Relaxed surfaces of ZnC2O4 (P21/c)

Miller indices refer to the conventional cell with roughly a = 5.3 Å, b = 5.1 Å, c = 6.1 Å, beta = 119.7°. A slab's termination, or an adsorbate's site, needn't be the most stable one. Unless it was free, the lattice is the bulk crystal's, which may come from another functional.

A (010) slab (12 C, 24 O and 6 Zn atoms), relaxed in r2SCAN:
42
Lattice="5.33 0 0 2.293 5.3288 0 0 0 28.8851" pbc="T T F"
O 1.495 0.715 6.896
O 3.728 0.872 6.929
C 2.635 0.423 7.333
Zn 5.311 0.278 8.045
C 5.007 4.738 8.497
O 6.163 4.443 8.893
O 3.923 4.289 8.963
O 2.32 1.865 9.542
O 5.422 1.68 9.57
C 1.194 2.155 9.987
Zn 3.801 2.77 10.507
C 6.444 3.175 11.143
O 5.306 3.445 11.59
O 2.198 3.661 11.559
O 1.49 0.776 12.111
O 3.714 0.99 12.14
C 2.63 0.515 12.563
Zn 5.323 0.069 13.176
C 4.993 4.847 13.742
O 3.905 4.374 14.17
O 6.13 4.583 14.194
O 5.423 1.71 14.715
O 2.318 1.918 14.691
C 1.182 2.182 15.143
Zn 3.804 2.733 15.709
C 6.442 3.179 16.322
O 2.196 3.654 16.745
O 5.302 3.44 16.774
O 1.495 0.781 17.296
O 3.717 0.996 17.326
C 2.633 0.511 17.743
Zn 5.32 0.106 18.378
C 5.006 4.819 18.898
O 3.904 4.344 19.315
O 6.131 4.529 19.343
O 5.441 1.624 19.922
O 2.352 1.778 19.992
C 1.196 2.073 20.388
Zn 3.793 2.942 20.84
C 6.446 3.088 21.552
O 5.306 3.379 21.989
O 2.209 3.537 21.956

A (10-1) slab (12 C, 24 O and 6 Zn atoms), relaxed in r2SCAN:
42
Lattice="5.1177 0 0 0 5.8012 0 0 0 28.3581" pbc="T T F"
O 1.608 0.814 7.078
O 1.192 3.688 7.331
C 2.283 1.578 7.83
Zn 0.46 5.405 8.049
C 1.64 2.918 8.2
O 3.363 1.322 8.405
O 4.176 4.431 9.088
O 1.593 3.128 9.452
O 1.08 0.206 9.935
C 4.578 4.279 10.255
Zn 2.732 1.994 10.541
C 0.627 5.165 10.747
O 4.12 3.442 11.095
O 3.642 0.584 11.56
O 1.055 4.974 11.908
O 1.582 2.128 12.373
C 3.177 0.366 12.702
Zn 0.011 3.714 12.989
C 1.995 1.245 13.167
O 3.597 5.293 13.508
O 4.086 2.426 14.051
O 1.527 1.009 14.307
O 1.039 3.943 14.85
C 4.554 2.19 15.191
Zn 2.57 5.522 15.369
C 0.618 3.069 15.656
O 4.141 1.307 15.985
O 3.613 4.262 16.45
O 1.083 2.851 16.798
O 1.561 5.794 17.263
C 3.185 4.071 17.611
Zn 0.173 1.441 17.817
C 2.019 4.957 18.103
O 3.639 3.229 18.423
O 4.152 0.307 18.906
O 1.617 4.805 19.27
O 0.804 2.113 19.953
C 4.199 0.517 20.158
Zn 3.019 3.831 20.309
C 4.842 1.857 20.528
O 3.751 5.548 21.027
O 4.167 2.621 21.28
